Relaxed structures: P63/mmc Ti(0001) on F-43m InP(110)

16 cells of Ti(0001) on 5 of InP(110), with [11-20] along [001]; the film is strained by +2.5% and +0.4% in the plane and −1.0% along its normal. The learned potential PET-MAD placed the film on the substrate, for up to three pairs of terminations. DFT then relaxed up to 6 Å on each side of the interface, with the rest of the substrate held and the rest of the film rigid, and the same atoms of each slab alone.

The strained slab of P63/mmc Ti(0001) alone (Ti80), relaxed in r2SCAN+rVV10:
80
Lattice="0 5.886 0 -20.8102 0 0 0 0 22.4" pbc="T T F"
Ti -17.692 1.268 6.741
Ti -12.488 1.268 6.741
Ti -7.286 1.267 6.743
Ti -2.083 1.27 6.741
Ti -20.293 2.739 6.743
Ti -15.083 2.742 6.741
Ti -9.885 2.739 6.744
Ti -4.683 2.741 6.742
Ti -17.691 4.213 6.743
Ti -12.492 4.211 6.742
Ti -7.285 4.212 6.742
Ti -2.084 4.21 6.744
Ti -20.289 5.684 6.744
Ti -15.091 5.683 6.748
Ti -9.885 5.682 6.743
Ti -4.683 5.682 6.744
Ti -19.378 1.27 8.868
Ti -14.176 1.27 8.868
Ti -8.975 1.268 8.868
Ti -3.772 1.269 8.867
Ti -16.775 2.74 8.864
Ti -11.576 2.74 8.866
Ti -6.374 2.74 8.867
Ti -1.169 2.739 8.868
Ti -19.381 4.21 8.868
Ti -14.178 4.212 8.87
Ti -8.974 4.211 8.868
Ti -3.773 4.211 8.869
Ti -16.782 5.685 8.869
Ti -11.576 5.683 8.866
Ti -6.373 5.683 8.868
Ti -1.171 5.684 8.866
Ti -17.702 1.269 11.202
Ti -12.5 1.269 11.202
Ti -7.297 1.269 11.202
Ti -2.095 1.269 11.202
Ti -20.304 2.74 11.202
Ti -15.101 2.74 11.202
Ti -9.899 2.74 11.202
Ti -4.696 2.74 11.202
Ti -17.702 4.212 11.202
Ti -12.5 4.212 11.202
Ti -7.297 4.212 11.202
Ti -2.095 4.212 11.202
Ti -20.304 5.683 11.202
Ti -15.101 5.683 11.202
Ti -9.899 5.683 11.202
Ti -4.696 5.683 11.202
Ti -19.375 1.266 13.536
Ti -14.173 1.266 13.536
Ti -8.97 1.266 13.536
Ti -3.768 1.266 13.536
Ti -16.774 2.737 13.536
Ti -11.572 2.737 13.536
Ti -6.369 2.737 13.536
Ti -1.167 2.737 13.536
Ti -19.375 4.209 13.536
Ti -14.173 4.209 13.536
Ti -8.97 4.209 13.536
Ti -3.768 4.209 13.536
Ti -16.774 5.68 13.536
Ti -11.572 5.68 13.536
Ti -6.369 5.68 13.536
Ti -1.167 5.68 13.536
Ti -17.682 1.264 15.688
Ti -12.479 1.264 15.688
Ti -7.277 1.264 15.688
Ti -2.074 1.264 15.688
Ti -20.283 2.735 15.688
Ti -15.081 2.735 15.688
Ti -9.878 2.735 15.688
Ti -4.676 2.735 15.688
Ti -17.682 4.207 15.688
Ti -12.479 4.207 15.688
Ti -7.277 4.207 15.688
Ti -2.074 4.207 15.688
Ti -20.283 5.678 15.688
Ti -15.081 5.678 15.688
Ti -9.878 5.678 15.688
Ti -4.676 5.678 15.688
